Relaxed structures from a DFT study of an adlayer of SiH on Ru/Si-terminated CsCl-type RuSi(110)

They can include metastable forms and reference structures, such as a clean host or a free molecule. Learned potentials proposed many of the starting structures, and made any amorphous part.

A slab (H9Ru32Si41), relaxed in rev-vdW-DF2 with the first 32 atoms held:
82
Lattice="10.1525 0 0 -3.3842 9.5719 0 0 0 25" pbc="T T F"
Ru 0.846 1.196 6
Si 3.384 1.196 6
Ru 5.922 1.196 6
Si 8.46 1.196 6
Si 0 3.59 6
Ru 2.538 3.59 6
Si 5.076 3.59 6
Ru 7.614 3.59 6
Ru -0.846 5.982 6
Si 1.692 5.982 6
Ru 4.23 5.982 6
Si 6.768 5.982 6
Si -1.692 8.375 6
Ru 0.846 8.375 6
Si 3.384 8.375 6
Ru 5.922 8.375 6
Si 0 0 8.072
Ru 2.538 0 8.072
Si 5.076 0 8.072
Ru 7.614 0 8.072
Ru -0.846 2.393 8.072
Si 1.692 2.393 8.072
Ru 4.23 2.393 8.072
Si 6.768 2.393 8.072
Si -1.692 4.786 8.072
Ru 0.846 4.786 8.072
Si 3.384 4.786 8.072
Ru 5.922 4.786 8.072
Ru -2.538 7.179 8.072
Si 0 7.179 8.072
Ru 2.538 7.179 8.072
Si 5.076 7.179 8.072
Ru 0.838 1.204 10.114
Si 3.405 1.175 10.142
Si 8.427 1.217 10.145
Si -0.032 3.614 10.147
Ru 2.539 3.59 10.114
Si 5.106 3.565 10.145
Si 1.672 6.004 10.142
Ru 4.239 5.977 10.114
Si 6.802 5.96 10.147
Si -1.665 8.363 10.142
Si 3.357 8.387 10.142
Ru 5.923 8.376 10.114
Ru 5.916 1.188 10.184
Ru -0.842 5.988 10.188
Ru 0.845 8.374 10.191
Ru 7.613 3.587 10.275
Si -0.003 0.045 12.015
Si 1.651 2.382 12.014
Si 3.427 4.798 12.014
Si 5.08 7.137 12.014
Ru 2.532 0.004 12.308
Ru 4.185 2.39 12.263
Ru 0.895 4.786 12.263
Ru -2.555 7.224 12.263
Ru 2.544 7.176 12.308
Ru 4.244 9.529 12.262
Si 6.599 2.154 12.354
Ru -0.815 2.37 12.417
Ru 5.89 4.808 12.417
Si -1.51 5.044 12.376
Si 0.027 7.217 12.359
Si 1.671 9.542 12.361
Si 7.617 3.594 13.86
Si 9.102 0.618 14.179
Si 2.748 1.678 14.164
Si 0.759 3.176 14.178
Si 4.317 4.001 14.179
Si 2.331 5.501 14.164
Si 6.126 6.56 14.178
Si 4.051 7.936 14.164
Si -2.359 8.816 14.164
H 7.612 3.585 15.356
H 8.635 1.091 15.532
H 3.229 1.283 15.535
H 0.159 3.461 15.531
H 4.92 3.719 15.532
H 1.847 5.893 15.534
H 6.595 6.088 15.531
H 3.519 8.258 15.535
H -1.826 8.492 15.534

A slab (H9Ru32Si41), relaxed in rev-vdW-DF2 with the first 32 atoms held:
82
Lattice="10.1525 0 0 -3.3842 9.5719 0 0 0 25" pbc="T T F"
Ru 0.846 1.196 6
Si 3.384 1.196 6
Ru 5.922 1.196 6
Si 8.46 1.196 6
Si 0 3.59 6
Ru 2.538 3.59 6
Si 5.076 3.59 6
Ru 7.614 3.59 6
Ru -0.846 5.982 6
Si 1.692 5.982 6
Ru 4.23 5.982 6
Si 6.768 5.982 6
Si -1.692 8.375 6
Ru 0.846 8.375 6
Si 3.384 8.375 6
Ru 5.922 8.375 6
Si 0 0 8.072
Ru 2.538 0 8.072
Si 5.076 0 8.072
Ru 7.614 0 8.072
Ru -0.846 2.393 8.072
Si 1.692 2.393 8.072
Ru 4.23 2.393 8.072
Si 6.768 2.393 8.072
Si -1.692 4.786 8.072
Ru 0.846 4.786 8.072
Si 3.384 4.786 8.072
Ru 5.922 4.786 8.072
Ru -2.538 7.179 8.072
Si 0 7.179 8.072
Ru 2.538 7.179 8.072
Si 5.076 7.179 8.072
Ru 0.843 1.218 10.117
Si 3.403 1.177 10.14
Si 8.431 1.203 10.132
Ru 2.548 3.597 10.114
Si 5.092 3.564 10.132
Si 1.664 5.995 10.14
Ru 4.251 5.987 10.117
Si -1.671 8.353 10.14
Si 3.36 8.387 10.14
Ru 5.927 8.387 10.114
Ru 5.896 1.159 10.168
Ru 7.579 3.539 10.184
Si -0.07 3.615 10.18
Si 6.816 5.925 10.18
Ru -0.855 5.969 10.239
Ru 0.839 8.365 10.187
Si -0.01 0.062 12.011
Si 1.672 2.41 12.009
Si 3.445 4.797 12.011
Si 5.098 7.166 12.009
Si 6.696 2.292 12.202
Ru 2.529 0.031 12.296
Ru 4.216 2.375 12.274
Ru 0.928 4.761 12.302
Ru 2.568 7.181 12.297
Ru 7.565 7.248 12.302
Si 0.126 7.359 12.33
Ru 4.218 9.552 12.274
Si 5.095 0.026 12.376
Ru 9.31 2.366 12.406
Ru 5.895 4.78 12.406
Si -1.274 5.377 12.854
Si 7.699 3.71 13.855
Si 9.093 0.637 14.186
Si 2.748 1.672 14.169
Si 0.732 3.133 14.173
Si 4.337 3.998 14.186
Si 2.379 5.519 14.164
Si 6.093 6.519 14.172
Si 4.044 7.936 14.169
Si -2.359 8.87 14.164
H 7.507 3.435 15.314
H 8.631 1.093 15.545
H 3.231 1.278 15.539
H 0.17 3.487 15.527
H 4.923 3.714 15.544
H 1.841 5.88 15.523
H 6.615 6.106 15.525
H 3.513 8.261 15.539
H -1.841 8.484 15.523

A slab (H9Ru32Si41), relaxed in rev-vdW-DF2 with the first 32 atoms held:
82
Lattice="10.1525 0 0 -3.3842 9.5719 0 0 0 25" pbc="T T F"
Ru 0.846 1.196 6
Si 3.384 1.196 6
Ru 5.922 1.196 6
Si 8.46 1.196 6
Si 0 3.59 6
Ru 2.538 3.59 6
Si 5.076 3.59 6
Ru 7.614 3.59 6
Ru -0.846 5.982 6
Si 1.692 5.982 6
Ru 4.23 5.982 6
Si 6.768 5.982 6
Si -1.692 8.375 6
Ru 0.846 8.375 6
Si 3.384 8.375 6
Ru 5.922 8.375 6
Si 0 0 8.072
Ru 2.538 0 8.072
Si 5.076 0 8.072
Ru 7.614 0 8.072
Ru -0.846 2.393 8.072
Si 1.692 2.393 8.072
Ru 4.23 2.393 8.072
Si 6.768 2.393 8.072
Si -1.692 4.786 8.072
Ru 0.846 4.786 8.072
Si 3.384 4.786 8.072
Ru 5.922 4.786 8.072
Ru -2.538 7.179 8.072
Si 0 7.179 8.072
Ru 2.538 7.179 8.072
Si 5.076 7.179 8.072
Ru 0.815 1.211 10.112
Si 8.472 1.238 10.145
Si 0.004 3.622 10.123
Ru 2.558 3.591 10.139
Ru -0.786 5.97 10.129
Si 1.707 6.031 10.144
Ru 4.241 5.981 10.148
Si 6.796 5.97 10.11
Si -1.687 8.329 10.143
Si 3.385 8.43 10.128
Ru 5.881 8.406 10.102
Si 3.388 1.154 10.15
Ru 5.928 1.229 10.205
Si 5.085 3.581 10.187
Ru 7.617 3.611 10.199
Ru 0.879 8.392 10.156
Si 1.689 2.376 12.023
Si 3.376 4.789 12.124
Ru 7.555 7.068 12.082
Si 5.116 7.165 12.126
Si 6.781 9.419 12.149
Ru -0.956 9.467 12.165
Si 5.016 0.022 12.305
Ru 7.756 0.175 12.307
Si 6.786 2.415 12.282
Ru -0.718 2.589 12.305
Si 8.433 4.798 12.323
Ru 0.954 4.986 12.288
Si -0.064 7.206 12.281
Ru 2.651 7.376 12.273
Ru 4.113 2.31 12.366
Ru 5.836 4.718 12.355
Si 3.999 8.124 14.131
Si 9.129 1.02 14.166
Si 0.713 3.394 14.164
Si 1.956 6.028 14.233
Si 5.035 3.445 14.294
Si 1.18 0.011 14.368
Si 2.656 1.912 14.383
Si 5.607 6.234 14.392
H 5.972 2.785 15.271
H 6.803 6.455 15.268
H 1.073 6.609 15.306
Si 3.772 5.057 15.419
H -2.033 8.464 15.35
H 8.535 1.28 15.522
H 0.105 3.678 15.512
H 3.511 8.401 15.527
H 3.334 1.817 15.732
H 3.678 5.083 16.917

A slab (H9Ru32Si41), relaxed in rev-vdW-DF2 with the first 32 atoms held:
82
Lattice="10.1525 0 0 -3.3842 9.5719 0 0 0 25" pbc="T T F"
Ru 0.846 1.196 6
Si 3.384 1.196 6
Ru 5.922 1.196 6
Si 8.46 1.196 6
Si 0 3.59 6
Ru 2.538 3.59 6
Si 5.076 3.59 6
Ru 7.614 3.59 6
Ru -0.846 5.982 6
Si 1.692 5.982 6
Ru 4.23 5.982 6
Si 6.768 5.982 6
Si -1.692 8.375 6
Ru 0.846 8.375 6
Si 3.384 8.375 6
Ru 5.922 8.375 6
Si 0 0 8.072
Ru 2.538 0 8.072
Si 5.076 0 8.072
Ru 7.614 0 8.072
Ru -0.846 2.393 8.072
Si 1.692 2.393 8.072
Ru 4.23 2.393 8.072
Si 6.768 2.393 8.072
Si -1.692 4.786 8.072
Ru 0.846 4.786 8.072
Si 3.384 4.786 8.072
Ru 5.922 4.786 8.072
Ru -2.538 7.179 8.072
Si 0 7.179 8.072
Ru 2.538 7.179 8.072
Si 5.076 7.179 8.072
Si -0.001 3.618 10.123
Ru 2.552 3.571 10.103
Ru 7.579 3.578 10.136
Si 6.769 5.923 10.141
Ru -0.902 5.972 10.1
Si 1.731 5.993 10.107
Si -1.738 8.36 10.12
Ru 0.857 8.381 10.129
Ru 0.863 1.164 10.154
Si 3.359 1.156 10.153
Si 8.487 1.215 10.194
Si 5.038 3.546 10.156
Ru 4.232 5.975 10.163
Si 3.365 8.389 10.154
Ru 5.906 8.4 10.187
Ru 5.945 1.174 10.257
Si -0.03 7.162 11.99
Ru 0.947 4.971 12.112
Si 5.079 7.199 12.058
Si 6.959 2.442 12.208
Ru -0.731 2.529 12.166
Si 1.65 2.618 12.179
Si 6.769 9.561 12.244
Ru 3.987 2.224 12.312
Ru 5.777 4.575 12.303
Si -1.629 4.765 12.315
Si 3.352 4.76 12.285
Ru 7.513 6.958 12.299
Ru 2.595 7.279 12.297
Ru -0.947 9.342 12.276
Si 1.645 9.544 12.282
Ru 7.685 0.078 12.585
Si 6.057 6.234 14.129
Si 1.044 6.436 14.099
Si -1.104 7.751 14.145
Si 2.604 1.302 14.153
Si 5.312 3.116 14.167
Si 3.987 7.645 14.205
Si 0.389 2.283 14.407
Si 6.683 1.218 14.636
Si 8.914 0.637 14.733
H 5.777 0.312 15.432
H 0.308 3.421 15.382
H 3.228 1.073 15.501
H 4.772 3.623 15.479
H 6.554 5.936 15.518
H 1.503 5.955 15.45
H -1.594 8.118 15.52
H 3.553 7.962 15.606
H 5.904 9.036 15.611

A slab (H10Ru32Si42), relaxed in rev-vdW-DF2 with the first 32 atoms held:
84
Lattice="10.1525 0 0 -3.3842 9.5719 0 0 0 25" pbc="T T F"
Ru 0.846 1.196 6
Si 3.384 1.196 6
Ru 5.922 1.196 6
Si 8.46 1.196 6
Si 0 3.59 6
Ru 2.538 3.59 6
Si 5.076 3.59 6
Ru 7.614 3.59 6
Ru -0.846 5.982 6
Si 1.692 5.982 6
Ru 4.23 5.982 6
Si 6.768 5.982 6
Si -1.692 8.375 6
Ru 0.846 8.375 6
Si 3.384 8.375 6
Ru 5.922 8.375 6
Si 0 0 8.072
Ru 2.538 0 8.072
Si 5.076 0 8.072
Ru 7.614 0 8.072
Ru -0.846 2.393 8.072
Si 1.692 2.393 8.072
Ru 4.23 2.393 8.072
Si 6.768 2.393 8.072
Si -1.692 4.786 8.072
Ru 0.846 4.786 8.072
Si 3.384 4.786 8.072
Ru 5.922 4.786 8.072
Ru -2.538 7.179 8.072
Si 0 7.179 8.072
Ru 2.538 7.179 8.072
Si 5.076 7.179 8.072
Ru 0.822 1.211 10.144
Si -0.016 3.601 10.126
Ru 2.516 3.608 10.143
Ru 4.251 5.968 10.137
Si 6.787 5.969 10.125
Ru 5.942 8.361 10.137
Si 3.401 1.184 10.161
Ru 5.918 1.189 10.192
Si 8.438 1.203 10.167
Si 5.093 3.57 10.166
Ru 7.602 3.569 10.191
Ru -0.831 6.001 10.191
Si 1.679 6.001 10.166
Si -1.668 8.366 10.166
Ru 0.852 8.381 10.192
Si 3.369 8.386 10.161
Si 1.604 2.456 12.048
Si -1.689 4.784 12.02
Si 3.399 4.786 12.044
Si 5.184 7.102 12.047
Si -3.378 9.556 12.044
Ru 2.517 0.024 12.293
Si 6.653 2.222 12.33
Ru 4.199 2.407 12.292
Ru 2.575 7.16 12.29
Si 0.124 7.345 12.33
Ru 4.258 9.543 12.29
Si 1.697 9.571 12.38
Ru 9.174 2.474 12.567
Ru 6.057 4.676 12.588
Ru 0.725 4.884 12.568
Ru -2.39 7.088 12.587
Si 9.115 0.646 14.226
Si 2.731 1.657 14.181
Si 7.77 3.792 14.234
Si 4.345 4.018 14.235
Si 2.429 5.55 14.226
Si -0.985 5.771 14.235
Si 4.043 7.908 14.181
Si -2.338 8.921 14.234
Si 0.724 3.077 14.273
Si 6.051 6.49 14.285
H 3.284 1.265 15.526
H 7.277 3.09 15.471
H -0.484 6.473 15.47
H 3.481 8.305 15.52
H 8.597 0.957 15.606
H 4.801 3.631 15.618
H 1.959 5.934 15.605
H -1.823 8.615 15.617
H 0.236 3.422 15.664
H 6.542 6.147 15.677

A slab (H10Ru32Si42), relaxed in rev-vdW-DF2 with the first 32 atoms held:
84
Lattice="10.1525 0 0 -3.3842 9.5719 0 0 0 25" pbc="T T F"
Ru 0.846 1.196 6
Si 3.384 1.196 6
Ru 5.922 1.196 6
Si 8.46 1.196 6
Si 0 3.59 6
Ru 2.538 3.59 6
Si 5.076 3.59 6
Ru 7.614 3.59 6
Ru -0.846 5.982 6
Si 1.692 5.982 6
Ru 4.23 5.982 6
Si 6.768 5.982 6
Si -1.692 8.375 6
Ru 0.846 8.375 6
Si 3.384 8.375 6
Ru 5.922 8.375 6
Si 0 0 8.072
Ru 2.538 0 8.072
Si 5.076 0 8.072
Ru 7.614 0 8.072
Ru -0.846 2.393 8.072
Si 1.692 2.393 8.072
Ru 4.23 2.393 8.072
Si 6.768 2.393 8.072
Si -1.692 4.786 8.072
Ru 0.846 4.786 8.072
Si 3.384 4.786 8.072
Ru 5.922 4.786 8.072
Ru -2.538 7.179 8.072
Si 0 7.179 8.072
Ru 2.538 7.179 8.072
Si 5.076 7.179 8.072
Si 3.418 1.171 10.124
Si 8.443 1.177 10.144
Ru 0.768 1.251 10.063
Si 0.013 3.612 10.144
Si 1.727 5.961 10.145
Ru 4.251 5.968 10.062
Si -1.656 8.352 10.124
Si 3.416 8.35 10.145
Ru 5.925 1.192 10.162
Ru 2.527 3.564 10.176
Si 5.084 3.588 10.153
Ru -0.841 5.981 10.162
Si 6.772 5.976 10.153
Ru 5.943 8.394 10.176
Ru 7.672 3.548 10.253
Ru 0.824 8.391 10.252
Si 0.361 0.005 12.042
Si 1.808 2.051 12.041
Si 6.8 2.259 12.249
Si 3.405 4.729 12.218
Si -1.556 4.8 12.249
Ru 5.829 4.852 12.183
Ru 2.702 7.062 12.171
Si 5.137 7.178 12.218
Ru 0.879 4.842 12.294
Ru -2.521 7.13 12.35
Si 0.04 7.122 12.269
Ru 4.188 9.522 12.295
Si 1.759 9.553 12.269
Ru 4.282 2.394 12.35
Ru -0.803 2.361 12.589
Ru -0.573 9.379 12.941
Si 5.602 3.394 14.147
Si 7.131 5.551 14.146
Si 9.094 0.45 14.166
Si 0.913 3.241 14.166
Si 1.56 6.217 14.22
Si 3.12 8.419 14.22
Si 2.884 1.818 14.338
Si -2.443 8.64 14.338
Si 8.004 3.311 14.499
Si 0.785 8.419 14.763
H 2.355 5.587 15.338
H 3.979 7.878 15.338
H 8.533 0.791 15.526
H 0.406 3.657 15.526
H 5.026 3.723 15.494
H 6.637 5.983 15.497
H 3.466 1.763 15.727
H -2.198 8.11 15.727
H 8.395 3.034 15.922
H 0.362 8.719 16.178

A slab (H10Ru32Si42), relaxed in rev-vdW-DF2 with the first 32 atoms held:
84
Lattice="10.1525 0 0 -3.3842 9.5719 0 0 0 25" pbc="T T F"
Ru 0.846 1.196 6
Si 3.384 1.196 6
Ru 5.922 1.196 6
Si 8.46 1.196 6
Si 0 3.59 6
Ru 2.538 3.59 6
Si 5.076 3.59 6
Ru 7.614 3.59 6
Ru -0.846 5.982 6
Si 1.692 5.982 6
Ru 4.23 5.982 6
Si 6.768 5.982 6
Si -1.692 8.375 6
Ru 0.846 8.375 6
Si 3.384 8.375 6
Ru 5.922 8.375 6
Si 0 0 8.072
Ru 2.538 0 8.072
Si 5.076 0 8.072
Ru 7.614 0 8.072
Ru -0.846 2.393 8.072
Si 1.692 2.393 8.072
Ru 4.23 2.393 8.072
Si 6.768 2.393 8.072
Si -1.692 4.786 8.072
Ru 0.846 4.786 8.072
Si 3.384 4.786 8.072
Ru 5.922 4.786 8.072
Ru -2.538 7.179 8.072
Si 0 7.179 8.072
Ru 2.538 7.179 8.072
Si 5.076 7.179 8.072
Ru 0.846 1.197 10.113
Si 3.405 1.18 10.131
Si 8.439 1.213 10.131
Si -0.023 3.604 10.131
Ru 2.538 3.59 10.122
Si 5.099 3.575 10.131
Si 1.671 5.999 10.131
Ru 4.23 5.982 10.113
Si 6.79 5.966 10.131
Si -1.669 8.361 10.131
Si 3.362 8.39 10.131
Ru 5.922 8.376 10.122
Ru 7.614 3.589 10.165
Ru 0.846 8.375 10.165
Ru 5.922 1.196 10.286
Ru -0.846 5.982 10.286
Si 1.722 2.435 12.018
Si 3.355 4.744 12.018
Si 5.106 7.221 12.019
Si 6.739 9.53 12.019
Ru 2.505 0.023 12.228
Ru -0.814 2.37 12.229
Ru 5.89 4.809 12.229
Ru 2.571 7.156 12.229
Si 6.888 2.563 12.325
Si 8.341 4.618 12.323
Si 0.12 7.348 12.325
Si 1.573 9.404 12.323
Ru 4.201 2.413 12.419
Ru 0.875 4.765 12.419
Ru 7.585 7.199 12.419
Ru 4.259 9.551 12.419
Si 5.922 1.197 13.909
Si -0.846 5.983 13.909
Si 9.204 0.8 14.172
Si 2.641 1.593 14.172
Si 0.622 3.02 14.172
Si 4.454 4.158 14.172
Si 2.436 5.586 14.172
Si 6.025 6.379 14.172
Si 4.006 7.806 14.172
Si -2.314 8.944 14.172
H 5.923 1.197 15.403
H -0.845 5.984 15.404
H 8.604 1.081 15.528
H 3.24 1.31 15.527
H 0.156 3.491 15.528
H 4.922 3.687 15.527
H 1.836 5.869 15.527
H 6.625 6.097 15.527
H 3.54 8.277 15.528
H -1.849 8.472 15.528

A slab (H10Ru32Si42), relaxed in rev-vdW-DF2 with the first 32 atoms held:
84
Lattice="10.1525 0 0 -3.3842 9.5719 0 0 0 25" pbc="T T F"
Ru 0.846 1.196 6
Si 3.384 1.196 6
Ru 5.922 1.196 6
Si 8.46 1.196 6
Si 0 3.59 6
Ru 2.538 3.59 6
Si 5.076 3.59 6
Ru 7.614 3.59 6
Ru -0.846 5.982 6
Si 1.692 5.982 6
Ru 4.23 5.982 6
Si 6.768 5.982 6
Si -1.692 8.375 6
Ru 0.846 8.375 6
Si 3.384 8.375 6
Ru 5.922 8.375 6
Si 0 0 8.072
Ru 2.538 0 8.072
Si 5.076 0 8.072
Ru 7.614 0 8.072
Ru -0.846 2.393 8.072
Si 1.692 2.393 8.072
Ru 4.23 2.393 8.072
Si 6.768 2.393 8.072
Si -1.692 4.786 8.072
Ru 0.846 4.786 8.072
Si 3.384 4.786 8.072
Ru 5.922 4.786 8.072
Ru -2.538 7.179 8.072
Si 0 7.179 8.072
Ru 2.538 7.179 8.072
Si 5.076 7.179 8.072
Ru 0.795 1.227 10.113
Si 8.438 1.193 10.118
Si -0.006 3.567 10.101
Si 5.079 3.558 10.141
Ru 7.615 3.568 10.123
Si 1.689 5.965 10.121
Ru 4.263 5.959 10.119
Si 6.783 6.009 10.107
Si 3.394 8.363 10.091
Si 3.373 1.191 10.215
Ru 5.848 1.2 10.188
Ru 2.525 3.585 10.172
Ru -0.858 6.053 10.171
Si -1.675 8.403 10.218
Ru 5.96 8.355 10.162
Ru 0.886 8.334 10.305
Si -1.704 4.824 11.993
Si 3.49 4.793 12.099
Ru 4.178 9.525 12.138
Si -0.033 0.094 12.189
Ru 2.337 0.204 12.247
Si 6.697 2.318 12.204
Ru 0.717 4.712 12.235
Ru 6.031 4.788 12.227
Si 5.074 7.106 12.167
Ru 9.182 2.342 12.322
Si 1.575 2.434 12.272
Si 0.188 7.07 12.337
Ru 2.672 6.981 12.35
Si 1.839 9.374 12.357
Ru 4.128 2.576 12.462
Ru 7.371 7.335 12.632
Si 3.934 0.726 13.971
Si -0.994 8.088 13.998
Si -0.704 3.99 14.129
Si 8.697 0.868 14.186
Si 7.458 5.464 14.211
Si 1.947 5.554 14.184
Si 3.777 8.172 14.204
Si 5.531 3.623 14.301
Si 3.288 3.663 14.645
Si 6.146 8.241 14.603
H 6.415 2.738 15.132
H 4.171 0.672 15.445
H 7.998 1.361 15.421
H 1.339 6.124 15.437
H 2.98 8.664 15.381
H -0.169 3.666 15.5
H -0.748 7.906 15.462
H 2.62 2.738 15.627
H 6.975 5.668 15.627
H 6.715 7.969 15.974

A slab (H12Ru32Si44), relaxed in rev-vdW-DF2 with the first 32 atoms held:
88
Lattice="10.1525 0 0 -3.3842 9.5719 0 0 0 25" pbc="T T F"
Ru 0.846 1.196 6
Si 3.384 1.196 6
Ru 5.922 1.196 6
Si 8.46 1.196 6
Si 0 3.59 6
Ru 2.538 3.59 6
Si 5.076 3.59 6
Ru 7.614 3.59 6
Ru -0.846 5.982 6
Si 1.692 5.982 6
Ru 4.23 5.982 6
Si 6.768 5.982 6
Si -1.692 8.375 6
Ru 0.846 8.375 6
Si 3.384 8.375 6
Ru 5.922 8.375 6
Si 0 0 8.072
Ru 2.538 0 8.072
Si 5.076 0 8.072
Ru 7.614 0 8.072
Ru -0.846 2.393 8.072
Si 1.692 2.393 8.072
Ru 4.23 2.393 8.072
Si 6.768 2.393 8.072
Si -1.692 4.786 8.072
Ru 0.846 4.786 8.072
Si 3.384 4.786 8.072
Ru 5.922 4.786 8.072
Ru -2.538 7.179 8.072
Si 0 7.179 8.072
Ru 2.538 7.179 8.072
Si 5.076 7.179 8.072
Ru 0.834 1.203 10.156
Si 3.399 1.186 10.152
Ru 5.942 1.204 10.17
Si 8.476 1.185 10.189
Si 0.021 3.575 10.168
Ru 2.528 3.599 10.155
Si 5.095 3.575 10.165
Ru 7.615 3.569 10.17
Ru -0.826 5.989 10.17
Si 1.708 5.972 10.188
Ru 4.218 5.989 10.155
Si 6.783 5.972 10.15
Si -1.673 8.363 10.165
Ru 0.846 8.354 10.17
Si 3.406 8.36 10.169
Ru 5.912 8.385 10.155
Si -1.638 4.748 12.028
Si 1.749 9.532 12.028
Si 1.823 2.301 12.088
Si 3.509 4.697 12.095
Si 5.21 7.086 12.087
Si -3.259 9.483 12.095
Si 6.832 2.347 12.231
Si 0.064 7.133 12.231
Ru 7.587 0.014 12.566
Ru 9.282 2.413 12.565
Ru 0.819 4.801 12.566
Ru 2.515 7.2 12.565
Ru 4.41 2.264 12.673
Ru 6.104 4.66 12.671
Ru -2.359 7.05 12.673
Ru -0.664 9.446 12.672
Si 5.851 0.888 14.235
Si 7.881 3.756 14.234
Si -0.915 5.673 14.235
Si 1.111 8.543 14.235
Si 9.237 0.646 14.296
Si 0.781 3.037 14.29
Si 2.47 5.434 14.296
Si 4.166 7.823 14.29
Si 2.749 1.646 14.367
Si 4.439 4.042 14.371
Si 6.133 6.432 14.368
Si -2.33 8.826 14.37
H 6.301 1.494 15.526
H 7.454 3.129 15.524
H -0.468 6.282 15.526
H 0.687 7.916 15.524
H 3.615 8.212 15.649
H 8.717 1.016 15.664
H 0.233 3.425 15.65
H 1.948 5.802 15.664
H 3.252 1.29 15.753
H 4.912 3.707 15.766
H 6.636 6.075 15.753
H -1.855 8.493 15.766

A slab (H12Ru32Si44), relaxed in rev-vdW-DF2 with the first 32 atoms held:
88
Lattice="10.1525 0 0 -3.3842 9.5719 0 0 0 25" pbc="T T F"
Ru 0.846 1.196 6
Si 3.384 1.196 6
Ru 5.922 1.196 6
Si 8.46 1.196 6
Si 0 3.59 6
Ru 2.538 3.59 6
Si 5.076 3.59 6
Ru 7.614 3.59 6
Ru -0.846 5.982 6
Si 1.692 5.982 6
Ru 4.23 5.982 6
Si 6.768 5.982 6
Si -1.692 8.375 6
Ru 0.846 8.375 6
Si 3.384 8.375 6
Ru 5.922 8.375 6
Si 0 0 8.072
Ru 2.538 0 8.072
Si 5.076 0 8.072
Ru 7.614 0 8.072
Ru -0.846 2.393 8.072
Si 1.692 2.393 8.072
Ru 4.23 2.393 8.072
Si 6.768 2.393 8.072
Si -1.692 4.786 8.072
Ru 0.846 4.786 8.072
Si 3.384 4.786 8.072
Ru 5.922 4.786 8.072
Ru -2.538 7.179 8.072
Si 0 7.179 8.072
Ru 2.538 7.179 8.072
Si 5.076 7.179 8.072
Si 5.161 3.548 10.123
Ru 2.484 3.586 10.076
Si -1.608 8.335 10.123
Ru 5.868 8.372 10.076
Ru 0.838 1.168 10.155
Si 3.475 1.245 10.213
Ru 5.991 1.233 10.177
Si 8.515 1.168 10.212
Si 0.033 3.59 10.184
Ru 7.664 3.636 10.162
Ru -0.78 6.02 10.175
Si 1.745 5.953 10.212
Ru 4.223 5.954 10.155
Si 6.859 6.031 10.212
Ru 0.896 8.423 10.162
Si 3.417 8.374 10.183
Si 3.697 4.283 12.022
Si -3.072 9.069 12.021
Si 1.797 2.315 12.128
Si 5.181 7.101 12.127
Si 7.123 2.162 12.181
Si 0.355 6.943 12.18
Ru 2.701 0.143 12.34
Ru -0.697 2.481 12.343
Si 8.501 4.631 12.293
Ru 6.085 4.929 12.34
Ru 2.687 7.266 12.343
Si 1.731 9.415 12.295
Ru 1.428 4.609 12.696
Ru 4.81 9.396 12.693
Ru 4.864 2.212 12.761
Ru -1.904 6.998 12.761
Si 9.752 0.756 14.264
Si 6.421 0.948 14.27
Si 2.985 5.542 14.266
Si -0.347 5.734 14.27
Si 3.186 1.508 14.357
Si 4.898 4.062 14.354
Si 6.57 6.295 14.355
Si -1.872 8.849 14.353
Si -0.73 3.471 14.621
Si 2.652 8.257 14.621
Si 1.588 3.26 14.825
Si 4.97 8.047 14.823
H 6.918 1.692 15.471
H 0.15 6.48 15.47
H 9.304 1.209 15.624
H 8.33 3.157 15.602
H 2.538 5.995 15.626
H 1.561 7.942 15.603
H 3.67 0.939 15.666
H 5.436 3.838 15.741
H 7.051 5.728 15.666
H -1.336 8.625 15.742
H 2.115 3.912 16.087
H 5.498 8.699 16.084

A slab (H12Ru32Si44), relaxed in rev-vdW-DF2 with the first 32 atoms held:
88
Lattice="10.1525 0 0 -3.3842 9.5719 0 0 0 25" pbc="T T F"
Ru 0.846 1.196 6
Si 3.384 1.196 6
Ru 5.922 1.196 6
Si 8.46 1.196 6
Si 0 3.59 6
Ru 2.538 3.59 6
Si 5.076 3.59 6
Ru 7.614 3.59 6
Ru -0.846 5.982 6
Si 1.692 5.982 6
Ru 4.23 5.982 6
Si 6.768 5.982 6
Si -1.692 8.375 6
Ru 0.846 8.375 6
Si 3.384 8.375 6
Ru 5.922 8.375 6
Si 0 0 8.072
Ru 2.538 0 8.072
Si 5.076 0 8.072
Ru 7.614 0 8.072
Ru -0.846 2.393 8.072
Si 1.692 2.393 8.072
Ru 4.23 2.393 8.072
Si 6.768 2.393 8.072
Si -1.692 4.786 8.072
Ru 0.846 4.786 8.072
Si 3.384 4.786 8.072
Ru 5.922 4.786 8.072
Ru -2.538 7.179 8.072
Si 0 7.179 8.072
Ru 2.538 7.179 8.072
Si 5.076 7.179 8.072
Ru 5.871 1.235 10.146
Si 8.439 1.219 10.148
Si 0.015 3.619 10.128
Ru 2.565 3.583 10.086
Ru -0.856 6.003 10.15
Ru 4.199 5.984 10.077
Si -1.682 8.348 10.139
Ru 0.892 8.337 10.144
Si 3.368 1.132 10.191
Ru 0.838 1.224 10.187
Si 5.068 3.606 10.182
Ru 7.623 3.574 10.164
Si 6.747 5.932 10.162
Si 1.704 5.966 10.172
Ru 5.926 8.34 10.182
Si 3.397 8.437 10.19
Si 6.762 9.565 12.029
Si 1.606 2.945 12.124
Si -1.565 4.797 12.078
Si 5.146 6.577 12.129
Ru 7.569 0.288 12.24
Ru -0.823 9.26 12.24
Ru 4.019 2.227 12.321
Si 6.624 2.586 12.298
Si 3.363 4.774 12.321
Si 0.157 6.998 12.295
Ru 2.725 7.318 12.304
Si 1.685 9.567 12.285
Ru -0.829 2.579 12.498
Ru 7.573 6.943 12.484
Ru 5.646 4.61 13.51
Ru 1.055 4.917 13.499
Si 9.078 0.685 14.085
Si 2.586 1.335 14.12
Si 4.157 8.188 14.115
Si -2.333 8.825 14.075
Si 7.739 3.787 14.443
Si 0.579 2.693 14.475
Si -1.031 5.711 14.458
Si 6.166 6.817 14.465
Si 4.424 2.986 14.685
Si 2.28 6.564 14.655
Si 4.338 5.474 15.345
H 3.131 0.805 15.423
Si 2.362 4.087 15.358
H 3.604 8.725 15.412
H 8.755 0.813 15.543
H -2.005 8.703 15.532
H 7.753 2.792 15.577
H -1.05 6.716 15.582
H 5.071 2.234 15.811
H 1.632 7.336 15.766
H 0.002 2.591 15.865
H 6.733 6.93 15.858
H 1.965 4.079 16.804
H 4.724 5.514 16.795
